Relaxed structures: Si0.40625Ge0.59375/Si0.5Ge0.375Sn0.125 on Si(110)

Each layer is strained to the substrate's lattice, and an alloy is one quasirandom cell.

Bulk Si0.5Ge0.375Sn0.125, strained in its (110) plane (12 Ge, 16 Si and 4 Sn atoms), relaxed in r2SCAN+rVV10:
32
Lattice="7.682 0 0 0 10.864 0 0 0 8.154" pbc="T T T"
Ge 0.028 10.732 0.899
Si 1.931 4.1 0.983
Si 0.037 5.453 1.038
Si 3.803 5.455 0.992
Si 1.934 9.413 1.007
Si 5.751 9.415 0.97
Ge 3.814 10.793 1.019
Si 5.745 4.197 1.108
Si 5.655 2.771 2.913
Ge 5.791 8.078 2.943
Sn 0 1.338 3.002
Ge 3.809 1.346 3.028
Ge 1.991 2.896 3.031
Si 0.057 6.75 3.029
Ge 3.784 6.748 3.025
Ge 1.891 8.195 3.02
Sn 5.763 4.15 4.99
Si 3.755 0.087 5.075
Si 0.1 5.601 5.095
Si 3.748 5.586 5.131
Sn 5.739 9.431 5.146
Ge 1.962 9.456 5.102
Ge 0.102 0.05 5.21
Ge 1.925 4.116 5.163
Ge 3.7 1.268 7.139
Si 0.143 1.298 7.187
Si 1.904 2.771 7.19
Si 0.008 6.747 7.178
Si 3.841 6.732 7.173
Ge 1.946 8.124 7.172
Sn 5.779 2.699 7.251
Si 5.748 8.026 7.255

A superlattice of the two layers (62 Ge, 58 Si and 8 Sn atoms), relaxed in r2SCAN:
128
Lattice="7.682 0 0 0 10.864 0 0 0 32.1976" pbc="T T T"
Ge 1.917 4.03 0.988
Ge 0.043 5.526 0.982
Ge 3.803 5.502 1.018
Ge 5.804 9.476 0.968
Ge 3.815 10.825 0.973
Si 0.04 10.861 1.043
Ge 1.89 9.421 1.08
Ge 5.771 4.158 1.157
Ge 3.862 1.299 3.005
Si 7.672 1.277 3.008
Ge 1.89 2.667 2.998
Si 0.029 6.811 3.004
Si 3.818 6.819 3.004
Ge 5.769 8.169 3.028
Ge 5.804 2.714 3.084
Si 1.919 8.14 3.079
Ge 3.869 5.435 4.944
Ge 1.91 4.043 4.998
Si 5.776 4.062 5.019
Ge 7.658 5.468 4.979
Si 1.915 9.514 4.973
Si 5.773 9.503 5.013
Si 0.001 10.845 4.964
Si 3.846 10.82 4.98
Ge 3.817 1.331 6.934
Ge 1.89 8.175 6.946
Si 5.795 8.172 6.944
Ge 0.026 1.311 6.958
Si 1.916 2.716 6.965
Ge 5.767 2.737 6.974
Ge 3.869 6.805 6.953
Si 7.659 6.801 6.958
Ge 1.912 4.04 8.945
Ge 5.796 9.474 8.939
Si 0.001 0.014 8.964
Ge 5.768 4.066 8.993
Ge 0.005 5.506 8.971
Ge 3.834 5.477 8.988
Ge 1.888 9.472 9
Ge 3.842 10.86 8.958
Si 7.675 1.276 10.928
Ge 3.847 1.3 10.997
Ge 1.882 2.682 10.966
Ge 5.8 2.698 10.986
Si 0.025 6.801 10.985
Si 3.813 6.809 10.959
Si 1.915 8.15 10.989
Ge 5.764 8.153 10.985
Si 5.774 4.072 12.908
Ge 3.858 5.427 12.893
Si 1.909 9.486 12.919
Si 0.004 10.839 12.872
Ge 1.903 4.037 12.98
Ge 7.659 5.476 12.972
Si 5.771 9.5 12.963
Si 3.835 10.808 12.959
Ge 0.012 1.338 14.831
Ge 3.824 1.332 14.907
Ge 5.758 2.769 14.878
Ge 3.878 6.771 14.912
Ge 1.901 8.134 14.892
Si 5.778 8.166 14.9
Si 1.918 2.718 14.96
Si 7.644 6.78 14.981
Si 1.929 9.466 16.846
Ge 7.677 10.764 16.775
Si 1.926 4.111 16.853
Si 5.744 4.102 16.85
Si 3.833 5.429 16.88
Si 7.681 5.433 16.929
Si 5.745 9.43 16.855
Ge 3.836 10.832 16.92
Si 5.655 2.76 18.73
Ge 5.787 8.066 18.805
Ge 1.888 8.199 18.843
Sn 0.011 1.351 18.888
Ge 3.802 1.356 18.928
Ge 1.993 2.919 18.91
Si 0.049 6.741 18.904
Ge 3.783 6.735 18.9
Sn 5.761 4.165 20.802
Si 3.746 0.082 20.952
Ge 1.923 4.125 21.042
Si 0.101 5.611 20.971
Si 3.745 5.595 21.012
Ge 1.961 9.439 20.95
Sn 5.736 9.435 21
Ge 0.108 0.043 21.086
Ge 3.699 1.274 23.005
Si 0.002 6.757 23.044
Ge 1.944 8.127 23.034
Si 0.141 1.299 23.064
Sn 5.78 2.709 23.077
Si 1.901 2.772 23.057
Si 3.845 6.741 23.051
Si 5.748 8.04 23.118
Si 1.929 4.105 24.995
Si 0.033 5.455 25.042
Si 3.806 5.454 25.014
Si 1.932 9.425 25.02
Si 5.753 9.429 24.985
Ge 0.027 10.752 24.95
Ge 3.815 10.803 25.035
Si 5.747 4.192 25.111
Si 5.656 2.79 26.939
Ge 3.815 1.36 27.035
Ge 1.992 2.901 27.04
Si 0.052 6.755 27.021
Ge 3.788 6.751 27.044
Ge 5.792 8.086 26.951
Ge 1.89 8.195 27.027
Sn 7.679 1.349 27.074
Sn 5.758 4.156 29.037
Si 3.754 0.096 29.07
Si 0.099 5.607 29.075
Ge 1.963 9.469 29.104
Ge 1.926 4.131 29.16
Si 3.748 5.609 29.161
Sn 5.732 9.438 29.153
Ge 0.099 0.048 29.289
Ge 3.687 1.272 31.13
Si 0.017 6.782 31.121
Si 1.897 2.773 31.164
Si 3.835 6.776 31.194
Ge 1.933 8.166 31.186
Si 0.162 1.276 31.295
Sn 5.786 2.668 31.288
Si 5.763 8.043 31.265
